Relaxed point defects in ZnTa2O6 (Pbcn)

Each is one defect in a periodic cell, named by the atoms that it adds and removes. Nearby atoms may have rearranged, and its site needn't be the most stable one. Unless it was free, the lattice is the bulk crystal's, which may come from another functional.

One interstitial C atom (CO96Ta32Zn16, charge +4), loosely relaxed in r2SCAN:
145
Lattice="0 0 -10.118 9.4142 0 -5.059 0 -17.1189 0" pbc="T T T"
Ta 9.313 -9.528 -14.016
Zn 9.406 -15.329 -13.933
Zn 7.114 -6.785 -13.888
Ta 9.408 -3.776 -13.926
O 8.088 -10.726 -13.166
O 8.314 -2.22 -13.15
O 8.095 -16.511 -13.032
O 8.316 -13.438 -13.011
O 8.525 -7.996 -12.977
O 8.184 -4.983 -13.016
O 5.893 -12.158 -12.306
O 5.737 -9.121 -12.258
O 5.806 -3.537 -12.294
O 6.007 -0.615 -12.313
O 5.802 -14.931 -12.159
O 6.016 -6.316 -12.175
Ta 7.043 -16.292 -11.405
Ta 4.787 -13.446 -11.385
Zn 7.043 -10.32 -11.385
Ta 4.702 -7.49 -11.417
Ta 2.367 -4.716 -11.379
Ta 7.021 -4.683 -11.411
Zn 4.665 -1.755 -11.39
Ta 9.273 -13.503 -11.28
Ta 9.355 -7.477 -11.289
O 3.608 -14.908 -10.6
O 8.273 -14.929 -10.561
O 3.463 -12.163 -10.565
O 3.429 -6.307 -10.612
O 8.142 -6.277 -10.57
O 8.104 -12.154 -10.499
O 3.653 -9.109 -10.54
O 8.325 -9.084 -10.481
O 8.285 -3.565 -10.502
O 3.582 -3.546 -10.498
O 3.368 -0.585 -10.48
O 8.094 -0.617 -10.492
O 6.016 -16.553 -9.771
O 1.301 -16.5 -9.752
O 5.754 -7.883 -9.775
O 5.92 -4.947 -9.77
O 5.789 -13.508 -9.73
O 1.08 -13.432 -9.731
O 1.028 -7.957 -9.728
O 1.231 -4.972 -9.748
O 1.258 -10.727 -9.623
O 5.975 -10.718 -9.633
O 1.076 -2.216 -9.622
O 5.784 -2.208 -9.637
Ta 2.434 -12.252 -9.003
Ta 4.735 -9.382 -8.97
Zn 4.676 -15.473 -8.906
Ta 9.403 -3.763 -8.856
Ta 2.333 -0.96 -8.868
Ta 7.01 -12.29 -8.834
Ta 9.274 -9.343 -8.798
Zn 2.373 -6.745 -8.843
Zn 7.01 -6.648 -8.836
Ta 4.702 -3.741 -8.835
Ta 7.048 -0.988 -8.84
O 3.473 -10.724 -8.223
O 8.144 -10.745 -8.12
O 3.612 -2.194 -8.084
O 8.321 -2.221 -8.081
O 8.087 -16.525 -7.964
O 3.707 -7.915 -7.953
O 3.466 -4.959 -7.968
O 8.178 -4.969 -7.962
O 3.353 -16.511 -7.945
O 8.249 -13.467 -7.95
O 3.473 -13.426 -7.903
O 8.321 -7.913 -7.93
O 5.782 -14.961 -7.163
O 5.84 -12.136 -7.204
O 5.655 -9.27 -7.169
O 1.104 -3.594 -7.216
O 5.832 -3.603 -7.229
O 1.278 -0.586 -7.233
O 6.031 -0.607 -7.229
O 1.073 -14.829 -7.099
O 1.292 -6.396 -7.076
O 5.994 -6.358 -7.071
O 1.145 -11.827 -6.965
O 0.993 -9.592 -6.985
Ta 4.71 -13.567 -6.354
Zn 4.149 -10.666 -6.409
Ta 2.282 -16.194 -6.34
Ta 7.111 -16.183 -6.32
Ta 9.409 -13.302 -6.342
C 1.09 -10.687 -6.318
Zn 7.088 -10.371 -6.349
Ta 4.69 -7.54 -6.289
Ta 2.336 -4.766 -6.336
Ta 7.053 -4.768 -6.307
Zn 0 -1.792 -6.326
Zn 4.676 -1.695 -6.33
O 8.321 -14.867 -5.578
O 3.594 -14.954 -5.538
O 8.157 -12.092 -5.453
O 8.355 -9.172 -5.458
O 3.446 -6.318 -5.531
O 8.161 -6.345 -5.53
O 3.564 -3.575 -5.453
O 3.537 -12.216 -5.41
O 3.674 -9.1 -5.386
O 8.292 -3.586 -5.436
O 3.347 -0.584 -5.422
O 8.11 -0.6 -5.443
O 1.118 -10.699 -5.02
O 1.281 -16.503 -4.7
O 6.039 -16.522 -4.718
O 1.106 -13.462 -4.693
O 5.846 -13.549 -4.713
O 1.01 -7.922 -4.674
O 5.773 -7.937 -4.67
O 1.219 -4.972 -4.693
O 5.927 -4.943 -4.69
O 5.904 -10.761 -4.575
O 1.072 -2.211 -4.563
O 5.777 -2.195 -4.591
Zn 4.702 -15.464 -3.794
Ta 2.437 -12.396 -3.774
Ta 7.023 -12.332 -3.822
Zn 2.349 -6.734 -3.804
Ta 4.674 -3.742 -3.834
Ta 2.327 -0.96 -3.79
Ta 7.07 -0.984 -3.83
Zn 0.023 -15.402 -3.715
Ta 4.718 -9.44 -3.746
O 3.314 -10.715 -3.138
O 3.601 -2.199 -3.036
O 3.359 -16.516 -2.885
O 3.572 -13.572 -2.914
O 3.668 -7.9 -2.895
O 3.477 -4.95 -2.9
O 1.201 -12.084 -2.237
O 1.011 -9.118 -2.19
O 1.113 -3.575 -2.159
O 1.289 -0.573 -2.167
O 1.081 -14.851 -2.025
O 1.27 -6.32 -2.045
Ta 2.323 -16.155 -1.262
Zn 2.346 -10.265 -1.336
Zn 0.014 -1.777 -1.276
Ta 0.061 -7.516 -1.233

One interstitial C atom (CO96Ta32Zn16), loosely relaxed in r2SCAN:
145
Lattice="0 0 -10.118 9.4142 0 -5.059 0 -17.1189 0" pbc="T T T"
O 8.114 -10.73 -13.18
O 8.342 -13.464 -13.13
O 8.316 -2.25 -13.123
O 8.057 -16.603 -13.045
O 8.383 -7.952 -13.033
O 8.176 -4.983 -13.033
O 5.894 -12.191 -12.313
O 5.728 -9.163 -12.298
O 5.814 -3.609 -12.288
O 5.976 -0.658 -12.303
O 5.708 -14.954 -12.195
O 5.968 -6.353 -12.162
Ta 2.357 -16.197 -11.361
Ta 6.978 -16.212 -11.428
Ta 4.672 -13.376 -11.397
Ta 9.339 -13.316 -11.39
Zn 2.353 -10.312 -11.37
Zn 7.092 -10.291 -11.428
Ta 4.683 -7.595 -11.41
Ta 9.4 -7.594 -11.403
Ta 7.05 -4.797 -11.397
Zn 4.675 -1.815 -11.378
Zn 9.388 -1.73 -11.373
O 8.255 -14.898 -11.008
O 3.608 -14.939 -10.607
O 8.134 -12.003 -10.649
O 3.432 -6.348 -10.623
O 8.14 -6.342 -10.63
O 3.435 -12.168 -10.501
O 3.661 -9.136 -10.483
O 8.37 -9.118 -10.491
O 3.576 -3.606 -10.5
O 8.277 -3.604 -10.502
O 3.38 -0.631 -10.47
O 8.061 -0.598 -10.47
O 5.747 -13.498 -9.757
O 1.038 -7.966 -9.765
O 5.745 -7.941 -9.77
O 1.225 -4.982 -9.751
O 5.931 -4.974 -9.752
O 1.305 -16.552 -9.741
O 6.043 -16.482 -9.721
O 5.934 -10.747 -9.71
O 1.225 -13.59 -9.577
O 1.267 -10.793 -9.642
O 1.072 -2.226 -9.621
O 5.768 -2.218 -9.619
Ta 7.014 -12.26 -8.928
Ta 0.007 -9.527 -8.877
Ta 4.743 -9.464 -8.876
Ta 9.407 -9.486 -8.865
Zn 2.349 -6.804 -8.863
Zn 7.06 -6.776 -8.863
Ta 0 -3.785 -8.853
Ta 4.7 -3.783 -8.853
Ta 9.396 -3.769 -8.869
Zn 4.696 -15.35 -8.832
Ta 2.45 -12.262 -8.757
Ta 2.339 -0.982 -8.838
Ta 7.03 -0.97 -8.833
Zn 0.012 -15.456 -8.745
C 8.338 -13.968 -8.748
O 3.464 -10.732 -8.062
O 8.13 -10.746 -8.142
O 3.606 -2.236 -8.078
O 8.299 -2.244 -8.093
O 3.382 -16.533 -7.953
O 3.625 -13.539 -7.951
O 3.676 -7.948 -7.958
O 8.377 -7.937 -7.961
O 3.469 -4.981 -7.974
O 8.177 -4.983 -7.973
O 8.104 -16.645 -7.861
O 8.198 -13.345 -7.64
O 1.229 -12.136 -7.224
O 5.892 -12.131 -7.236
O 1.025 -9.165 -7.239
O 5.759 -9.152 -7.24
O 1.118 -3.608 -7.223
O 5.824 -3.616 -7.222
O 1.307 -0.608 -7.22
O 5.985 -0.605 -7.218
O 1.125 -14.893 -7.083
O 5.835 -14.911 -7.085
O 1.27 -6.352 -7.108
O 5.974 -6.356 -7.095
Ta 7.057 -16.182 -6.279
Ta 2.354 -16.141 -6.334
Ta 4.741 -13.34 -6.3
Zn 2.318 -10.295 -6.288
Zn 7.074 -10.343 -6.347
Ta 4.705 -7.6 -6.323
Ta 9.41 -7.603 -6.329
Ta 2.34 -4.804 -6.331
Ta 7.062 -4.8 -6.332
Zn 4.683 -1.765 -6.328
Zn 9.402 -1.769 -6.337
O 3.638 -14.927 -5.55
O 3.438 -6.352 -5.563
O 8.143 -6.354 -5.562
O 8.347 -14.922 -5.524
O 3.471 -12.176 -5.416
O 8.217 -12.121 -5.412
O 3.671 -9.162 -5.433
O 8.378 -9.163 -5.441
O 3.571 -3.61 -5.44
O 8.284 -3.607 -5.433
O 8.074 -0.657 -5.411
O 3.374 -0.623 -5.418
O 6.007 -16.563 -4.691
O 1.32 -16.543 -4.707
O 5.853 -13.538 -4.695
O 1.06 -13.415 -4.72
O 5.733 -7.965 -4.696
O 1.035 -7.943 -4.716
O 1.219 -4.974 -4.694
O 5.932 -4.995 -4.69
O 5.954 -10.768 -4.599
O 1.266 -10.734 -4.55
O 5.764 -2.252 -4.587
O 1.064 -2.218 -4.571
Zn 4.675 -15.405 -3.816
Ta 2.33 -12.309 -3.778
Ta 7.054 -12.314 -3.797
Ta 4.706 -9.53 -3.807
Zn 2.342 -6.798 -3.806
Zn 7.054 -6.81 -3.805
Ta 4.699 -3.802 -3.815
Ta 2.364 -0.997 -3.799
Ta 7.049 -1.025 -3.798
Zn 0.076 -15.57 -3.685
O 3.415 -10.762 -3.02
O 3.606 -2.245 -3.023
O 3.357 -16.54 -2.896
O 3.524 -13.534 -2.909
O 3.662 -7.954 -2.91
O 3.461 -4.987 -2.915
O 1.028 -9.163 -2.169
O 1.107 -3.602 -2.163
O 1.304 -0.618 -2.177
O 1.188 -12.216 -2.127
O 1.265 -6.354 -2.038
O 1.084 -14.906 -1.934
Ta 2.339 -4.794 -1.277
Ta 0.153 -13.366 -0.97

One interstitial C atom (CO96Ta32Zn16, charge -2), loosely relaxed in r2SCAN:
145
Lattice="0 0 -10.118 9.4142 0 -5.059 0 -17.1189 0" pbc="T T T"
Ta 7.11 -12.337 -13.901
Ta 9.405 -9.526 -13.915
Zn 7.067 -6.799 -13.907
Zn 9.356 -15.35 -13.821
O 8.337 -13.489 -13.09
O 8.121 -10.709 -13.141
O 8.305 -2.223 -13.124
O 7.998 -16.577 -12.991
O 8.395 -7.929 -13.022
O 8.172 -4.963 -13.035
O 5.911 -12.2 -12.298
O 5.775 -9.137 -12.292
O 5.81 -3.617 -12.291
O 5.895 -0.715 -12.314
O 5.584 -15 -12.239
O 5.977 -6.349 -12.136
Ta 6.768 -16.291 -11.455
Ta 4.66 -13.32 -11.374
Zn 2.376 -10.339 -11.358
Zn 7.086 -10.277 -11.368
Ta 4.696 -7.622 -11.374
Ta 7.046 -4.807 -11.388
Zn 4.598 -1.874 -11.36
Zn 9.334 -1.684 -11.356
Ta 2.346 -16.179 -11.336
Ta 9.335 -13.357 -11.265
O 7.881 -14.765 -10.978
O 8.168 -11.887 -10.673
O 3.565 -14.916 -10.588
O 3.438 -6.343 -10.612
O 8.157 -6.317 -10.622
O 3.434 -12.145 -10.496
O 3.701 -9.157 -10.474
O 8.391 -9.08 -10.47
O 3.581 -3.596 -10.509
O 8.276 -3.582 -10.508
O 3.359 -0.622 -10.456
O 8.018 -0.548 -10.455
O 5.736 -13.523 -9.774
O 5.77 -7.963 -9.757
O 1.04 -7.943 -9.753
O 1.22 -4.948 -9.758
O 1.277 -16.526 -9.717
O 5.953 -16.505 -9.709
C 8.31 -14.286 -9.717
O 5.986 -10.813 -9.667
O 5.928 -4.948 -9.749
O 1.158 -13.542 -9.615
O 1.288 -10.744 -9.603
O 1.06 -2.202 -9.608
O 5.77 -2.201 -9.606
Ta 7.23 -12.511 -9.008
Ta 4.804 -9.588 -8.873
Zn 2.384 -6.844 -8.851
Zn 7.074 -6.813 -8.864
Ta 9.402 -3.76 -8.882
Zn 4.659 -15.287 -8.81
Ta 0 -3.764 -8.843
Ta 4.707 -3.753 -8.842
Ta 2.309 -0.943 -8.812
Ta 7.028 -0.945 -8.798
Ta 2.333 -12.309 -8.739
O 8.197 -10.786 -8.168
O 3.486 -10.75 -8.079
O 3.597 -2.212 -8.082
O 8.291 -2.237 -8.09
O 3.707 -7.96 -7.962
O 8.396 -7.939 -7.956
O 3.474 -4.963 -7.985
O 8.185 -4.968 -7.979
O 3.344 -16.501 -7.935
O 3.605 -13.536 -7.941
O 8.098 -16.628 -7.837
O 8.25 -13.304 -7.589
O 5.975 -12.144 -7.283
O 1.283 -12.082 -7.156
O 5.789 -9.173 -7.232
O 1.039 -9.133 -7.231
O 1.125 -3.61 -7.229
O 5.828 -3.614 -7.22
O 1.293 -0.614 -7.188
O 5.978 -0.6 -7.197
O 5.828 -14.904 -7.101
O 5.993 -6.352 -7.105
O 1.286 -6.339 -7.116
O 0.999 -14.941 -7.005
Zn 7.123 -10.438 -6.399
Ta 4.717 -7.626 -6.352
Ta 2.347 -16.115 -6.289
Ta 7.055 -16.114 -6.277
Ta 4.791 -13.255 -6.347
Zn 2.354 -10.316 -6.33
Ta 0.016 -7.595 -6.323
Ta 2.356 -4.809 -6.34
Ta 7.073 -4.814 -6.334
Zn 9.391 -1.786 -6.332
Zn 4.667 -1.745 -6.317
O 3.636 -14.898 -5.568
O 3.46 -6.341 -5.582
O 8.156 -6.344 -5.564
O 8.348 -14.937 -5.481
O 3.581 -3.597 -5.452
O 3.622 -12.065 -5.42
O 8.386 -9.164 -5.441
O 3.694 -9.142 -5.431
O 8.286 -3.598 -5.437
O 8.074 -0.654 -5.409
O 3.366 -0.602 -5.408
O 8.276 -12.058 -5.338
O 1.344 -13.345 -4.786
O 1.322 -16.536 -4.67
O 5.998 -16.547 -4.69
O 5.894 -13.525 -4.723
O 1.059 -7.901 -4.705
O 5.76 -7.93 -4.702
O 1.227 -4.951 -4.704
O 5.938 -4.98 -4.694
O 6.001 -10.75 -4.588
O 1.043 -2.195 -4.57
O 5.767 -2.24 -4.582
O 1.331 -10.676 -4.549
Zn 4.617 -15.346 -3.849
Ta 2.424 -12.255 -3.784
Ta 0.009 -9.513 -3.796
Ta 4.774 -9.513 -3.82
Zn 2.392 -6.806 -3.8
Ta 4.702 -3.789 -3.817
Ta 2.338 -0.97 -3.78
Ta 7.052 -0.992 -3.828
Zn 0.049 -15.473 -3.648
O 3.498 -10.697 -2.996
O 3.589 -2.248 -3.04
O 3.338 -16.541 -2.875
O 3.568 -13.525 -2.923
O 3.702 -7.93 -2.894
O 3.463 -4.978 -2.922
O 1.051 -9.149 -2.157
O 1.113 -3.604 -2.172
O 1.293 -0.634 -2.151
O 1.294 -12.135 -2.114
O 1.084 -14.917 -1.982
O 1.274 -6.348 -2.031
Ta 0.009 -7.621 -1.263
Ta 2.337 -4.808 -1.274
Ta 0.085 -13.311 -1.177

One interstitial C atom (CO96Ta32Zn16, charge -1, atomic moments summing to 0.7 μB), loosely relaxed in r2SCAN:
145
Lattice="0 0 -10.118 9.4142 0 -5.059 0 -17.1189 0" pbc="T T T"
Ta 7.097 -12.317 -13.919
Zn 7.064 -6.798 -13.908
Zn 9.353 -15.365 -13.829
O 8.123 -10.711 -13.151
O 8.341 -13.47 -13.096
O 8.306 -2.225 -13.113
O 8.004 -16.586 -12.991
O 8.394 -7.932 -13.023
O 8.173 -4.965 -13.032
O 5.916 -12.194 -12.301
O 5.765 -9.141 -12.293
O 5.808 -3.616 -12.29
O 5.896 -0.726 -12.305
O 5.642 -14.984 -12.201
O 5.977 -6.35 -12.138
Ta 6.774 -16.348 -11.461
Ta 4.687 -13.33 -11.381
Zn 2.372 -10.315 -11.366
Zn 7.083 -10.256 -11.377
Ta 4.698 -7.613 -11.374
Ta 7.047 -4.8 -11.385
Zn 4.58 -1.888 -11.354
Ta 2.361 -16.181 -11.329
Ta 9.367 -13.277 -11.333
Zn 9.346 -1.693 -11.346
O 7.994 -14.821 -10.964
O 8.167 -11.886 -10.676
O 3.588 -14.909 -10.587
O 3.435 -6.347 -10.61
O 8.154 -6.32 -10.62
O 3.461 -12.148 -10.494
O 3.704 -9.161 -10.474
O 8.392 -9.084 -10.473
O 3.578 -3.598 -10.506
O 8.278 -3.58 -10.503
O 3.361 -0.616 -10.448
O 8.021 -0.554 -10.442
O 5.806 -13.522 -9.774
O 5.768 -7.964 -9.757
O 1.041 -7.944 -9.756
O 1.219 -4.953 -9.755
O 1.282 -16.519 -9.716
O 5.97 -16.496 -9.701
C 8.353 -14.38 -9.741
O 5.927 -4.95 -9.748
O 1.154 -13.523 -9.643
O 5.998 -10.807 -9.649
O 1.292 -10.744 -9.615
O 1.056 -2.198 -9.604
O 5.763 -2.2 -9.606
Ta 7.227 -12.442 -8.991
Ta 4.793 -9.572 -8.868
Ta -0.001 -9.519 -8.861
Zn 7.072 -6.809 -8.861
Ta 9.404 -3.763 -8.877
Zn 4.656 -15.303 -8.809
Ta 2.358 -12.304 -8.788
Zn 2.382 -6.841 -8.847
Ta 0.003 -3.771 -8.841
Ta 4.702 -3.763 -8.838
Ta 7.017 -0.962 -8.784
Ta 2.305 -0.944 -8.802
O 8.192 -10.775 -8.166
O 3.477 -10.751 -8.079
O 3.591 -2.217 -8.081
O 8.291 -2.239 -8.082
O 3.601 -13.528 -7.953
O 3.705 -7.964 -7.959
O 8.395 -7.941 -7.957
O 3.472 -4.971 -7.98
O 8.186 -4.969 -7.975
O 3.34 -16.498 -7.928
O 8.082 -16.641 -7.816
O 8.215 -13.335 -7.624
O 5.964 -12.133 -7.287
O 1.264 -12.075 -7.183
O 5.784 -9.168 -7.229
O 1.037 -9.136 -7.232
O 1.126 -3.605 -7.225
O 5.826 -3.611 -7.22
O 1.287 -0.6 -7.184
O 5.966 -0.601 -7.189
O 5.812 -14.903 -7.1
O 5.991 -6.35 -7.104
O 1.284 -6.34 -7.114
O 1.006 -14.908 -7.026
Zn 7.117 -10.402 -6.389
Ta 2.335 -16.099 -6.289
Ta 7.031 -16.117 -6.267
Ta 4.781 -13.258 -6.35
Zn 2.358 -10.3 -6.332
Ta 0.01 -7.587 -6.329
Ta 4.717 -7.613 -6.347
Ta 2.352 -4.805 -6.334
Ta 7.074 -4.805 -6.333
Zn 4.65 -1.752 -6.315
Zn 9.404 -1.782 -6.335
O 3.629 -14.887 -5.566
O 3.456 -6.341 -5.575
O 8.153 -6.342 -5.562
O 8.336 -14.932 -5.487
O 3.581 -3.593 -5.45
O 3.588 -12.083 -5.425
O 8.259 -12.059 -5.365
O 8.388 -9.159 -5.442
O 3.688 -9.142 -5.43
O 8.284 -3.593 -5.43
O 8.073 -0.656 -5.409
O 3.366 -0.591 -5.408
O 1.289 -13.363 -4.794
O 1.325 -16.524 -4.669
O 5.999 -16.545 -4.672
O 5.882 -13.519 -4.724
O 1.059 -7.911 -4.708
O 5.756 -7.937 -4.701
O 1.227 -4.955 -4.7
O 5.937 -4.984 -4.693
O 5.989 -10.751 -4.588
O 1.321 -10.694 -4.555
O 1.049 -2.192 -4.561
O 5.766 -2.242 -4.583
Zn 4.626 -15.34 -3.838
Ta 2.411 -12.269 -3.787
Ta 0.021 -9.498 -3.802
Ta 4.757 -9.507 -3.817
Zn 2.386 -6.805 -3.798
Ta 4.7 -3.797 -3.814
Ta 2.351 -0.967 -3.784
Ta 7.062 -1.014 -3.839
Zn 0.055 -15.537 -3.585
O 3.48 -10.719 -3.006
O 3.591 -2.246 -3.037
O 3.356 -16.532 -2.87
O 3.576 -13.527 -2.916
O 3.693 -7.94 -2.891
O 3.462 -4.983 -2.92
O 1.05 -9.148 -2.161
O 1.113 -3.599 -2.167
O 1.298 -0.614 -2.155
O 1.275 -12.15 -2.13
O 1.087 -14.915 -1.969
O 1.272 -6.348 -2.033
Ta 0.003 -7.611 -1.263
Ta 2.335 -4.807 -1.273
Ta 0.065 -13.322 -1.185

One interstitial C atom (CO96Ta32Zn16, charge +1, atomic moments summing to 0.7 μB), loosely relaxed in r2SCAN:
145
Lattice="0 0 -10.118 9.4142 0 -5.059 0 -17.1189 0" pbc="T T T"
Ta 7.062 -12.307 -13.908
Zn 7.069 -6.804 -13.915
O 8.129 -10.739 -13.153
O 8.342 -13.472 -13.117
O 8.323 -2.249 -13.123
O 8.063 -16.596 -13.039
O 8.376 -7.967 -13.019
O 8.179 -4.986 -13.033
O 5.915 -12.173 -12.293
O 5.701 -9.154 -12.303
O 5.82 -3.607 -12.286
O 5.985 -0.652 -12.301
O 5.727 -14.942 -12.192
O 5.964 -6.344 -12.173
Zn 7.091 -10.23 -11.471
Ta 2.382 -16.206 -11.365
Ta 6.988 -16.209 -11.423
Ta 4.666 -13.374 -11.425
Ta 9.386 -13.37 -11.418
Ta 4.675 -7.572 -11.435
Ta 9.404 -7.594 -11.4
Ta 7.057 -4.793 -11.394
Zn 4.688 -1.823 -11.384
Zn 9.398 -1.732 -11.376
O 8.277 -14.91 -10.959
O 3.617 -14.934 -10.617
O 8.134 -6.351 -10.628
O 3.428 -6.342 -10.629
O 3.443 -12.17 -10.506
O 8.161 -12.129 -10.529
O 3.635 -9.121 -10.494
O 8.364 -9.142 -10.487
O 3.575 -3.605 -10.498
O 8.281 -3.602 -10.502
O 3.384 -0.637 -10.487
O 8.065 -0.606 -10.472
O 1.316 -16.56 -9.755
O 5.749 -13.489 -9.764
O 1.033 -7.961 -9.758
O 5.728 -7.923 -9.782
O 5.931 -4.972 -9.755
O 6.047 -16.482 -9.723
O 5.89 -10.699 -9.72
O 1.228 -4.986 -9.748
O 1.234 -13.588 -9.577
O 1.269 -10.795 -9.646
O 1.075 -2.229 -9.631
O 5.769 -2.22 -9.621
Ta 6.884 -12.122 -8.986
Ta 0.018 -9.524 -8.877
Ta 9.399 -9.493 -8.853
Ta 4.653 -9.353 -8.852
Zn 7.062 -6.777 -8.866
Zn 2.316 -6.745 -8.869
Ta 0.001 -3.786 -8.854
Ta 4.698 -3.79 -8.854
Ta 9.398 -3.768 -8.866
Ta 2.348 -0.996 -8.85
Zn 0.016 -15.489 -8.769
Zn 4.71 -15.332 -8.838
Ta 2.466 -12.249 -8.76
Ta 7.03 -0.977 -8.846
C 8.297 -14.08 -8.649
O 3.468 -10.722 -8.068
O 8.09 -10.734 -8.123
O 3.613 -2.237 -8.081
O 8.303 -2.237 -8.094
O 3.396 -16.535 -7.97
O 3.633 -13.531 -7.952
O 8.371 -7.942 -7.958
O 3.464 -4.98 -7.97
O 8.176 -4.982 -7.974
O 8.104 -16.631 -7.871
O 3.643 -7.912 -7.95
O 8.191 -13.324 -7.693
O 5.897 -12.134 -7.254
O 1.244 -12.135 -7.22
O 1.029 -9.164 -7.235
O 5.741 -9.13 -7.241
O 1.119 -3.604 -7.223
O 5.822 -3.609 -7.22
O 1.32 -0.612 -7.233
O 5.996 -0.603 -7.216
O 1.133 -14.908 -7.099
O 5.839 -14.906 -7.084
O 5.968 -6.351 -7.1
O 1.259 -6.347 -7.098
Ta 2.382 -16.164 -6.349
Ta 7.042 -16.196 -6.28
Ta 4.733 -13.349 -6.286
Zn 2.302 -10.302 -6.274
Zn 7.056 -10.309 -6.331
Ta 4.723 -7.578 -6.29
Ta 9.406 -7.596 -6.328
Ta 2.339 -4.794 -6.322
Ta 7.067 -4.791 -6.336
Zn 4.699 -1.782 -6.331
Zn 9.409 -1.755 -6.343
O 3.648 -14.927 -5.559
O 8.352 -14.913 -5.554
O 8.137 -6.354 -5.56
O 3.431 -6.347 -5.556
O 3.467 -12.177 -5.418
O 8.222 -12.128 -5.408
O 3.668 -9.165 -5.438
O 8.377 -9.158 -5.429
O 3.573 -3.606 -5.434
O 8.284 -3.606 -5.432
O 3.391 -0.627 -5.429
O 8.082 -0.647 -5.405
O 1.338 -16.56 -4.732
O 6.012 -16.557 -4.684
O 1.074 -13.493 -4.709
O 5.859 -13.525 -4.694
O 1.025 -7.963 -4.709
O 5.73 -7.956 -4.686
O 1.218 -4.978 -4.688
O 5.933 -4.998 -4.695
O 5.96 -10.76 -4.59
O 5.773 -2.254 -4.583
O 1.073 -2.224 -4.577
O 1.246 -10.765 -4.543
Zn 4.682 -15.409 -3.806
Ta 2.301 -12.335 -3.786
Ta 4.674 -9.546 -3.807
Zn 2.324 -6.795 -3.809
Ta 4.709 -3.808 -3.812
Ta 2.381 -1.011 -3.808
Ta 7.052 -1.028 -3.793
Zn 0.15 -15.645 -3.626
O 3.405 -10.778 -3.018
O 3.614 -2.249 -3.021
O 3.365 -16.544 -2.907
O 3.533 -13.54 -2.923
O 3.648 -7.956 -2.924
O 3.464 -4.986 -2.914
O 1.017 -9.17 -2.166
O 1.107 -3.595 -2.164
O 1.302 -0.606 -2.202
O 1.176 -12.23 -2.138
O 1.26 -6.35 -2.038
O 1.094 -14.908 -1.948
Zn 2.348 -10.316 -1.263
Ta 2.341 -4.785 -1.284
Ta 0.161 -13.372 -0.95
